Relaxed structures: Os(0001) on Ta2C(0001) (anti-CdI2 structure)

The metal film is strained to fit the substrate, and the learned potential PET-MAD placed it. DFT then relaxed the substrate's upper half and the film's two nearest planes, with the rest of the film rigid.

The substrate's slab alone (14 C and 28 Ta atoms), relaxed in r2SCAN+rVV10:
42
Lattice="1.5514 -8.0614 0 7.757 -2.6871 0 0 0 27.2585" pbc="T T F"
Ta 7.758 -9.853 5.5
Ta 3.104 -7.166 5.5
Ta 6.207 -7.166 5.5
Ta 1.553 -4.479 5.5
Ta 4.656 -4.479 5.5
Ta 7.758 -4.479 5.5
Ta 3.104 -1.792 5.5
C 4.655 -8.062 6.71
C 7.758 -8.062 6.71
C 3.103 -5.375 6.71
C 6.206 -5.375 6.71
C 1.552 -2.687 6.71
C 4.655 -2.688 6.71
C 0.001 0 6.71
Ta 6.206 -8.957 7.956
Ta 1.551 -6.27 7.956
Ta 4.654 -6.27 7.956
Ta 7.757 -6.27 7.956
Ta 3.103 -3.583 7.956
Ta 6.206 -3.583 7.956
Ta 1.551 -0.896 7.956
Ta 7.757 -9.852 10.43
Ta 3.103 -7.165 10.429
Ta 6.205 -7.165 10.429
Ta 1.551 -4.478 10.429
Ta 4.654 -4.478 10.429
Ta 7.757 -4.478 10.429
Ta 3.103 -1.791 10.429
C 4.655 -8.061 11.673
C 7.758 -8.061 11.673
C 3.104 -5.374 11.673
C 6.207 -5.374 11.673
C 1.552 -2.687 11.673
C 4.655 -2.687 11.673
C 0.001 0 11.673
Ta 6.208 -8.958 12.884
Ta 1.554 -6.271 12.884
Ta 4.656 -6.271 12.884
Ta 7.759 -6.271 12.884
Ta 3.105 -3.584 12.884
Ta 6.208 -3.584 12.884
Ta 1.554 -0.897 12.884

The strained film alone (36 Os atoms), relaxed in r2SCAN+rVV10:
36
Lattice="1.5514 -8.0614 0 7.757 -2.6871 0 0 0 27.2585" pbc="T T F"
Os 6.696 -9.223 15.152
Os 4.11 -8.327 15.152
Os 1.525 -7.432 15.152
Os 6.179 -6.536 15.152
Os 3.593 -5.64 15.152
Os 1.007 -4.745 15.152
Os 5.662 -3.849 15.152
Os 3.076 -2.953 15.152
Os 0.49 -2.057 15.152
Os 8.248 -8.924 17.234
Os 5.662 -8.028 17.234
Os 3.076 -7.132 17.234
Os 7.73 -6.237 17.234
Os 5.145 -5.341 17.234
Os 2.559 -4.445 17.234
Os 7.213 -3.55 17.234
Os 4.627 -2.654 17.234
Os 2.042 -1.758 17.234
Os 6.696 -9.221 19.379
Os 4.111 -8.325 19.379
Os 1.525 -7.429 19.379
Os 6.179 -6.534 19.379
Os 3.594 -5.638 19.379
Os 1.008 -4.742 19.379
Os 5.662 -3.846 19.379
Os 3.076 -2.951 19.379
Os 0.491 -2.055 19.379
Os 8.248 -8.922 21.535
Os 5.662 -8.026 21.535
Os 3.077 -7.131 21.535
Os 7.731 -6.235 21.535
Os 5.145 -5.339 21.535
Os 2.559 -4.444 21.535
Os 7.214 -3.548 21.535
Os 4.628 -2.652 21.535
Os 2.042 -1.756 21.535
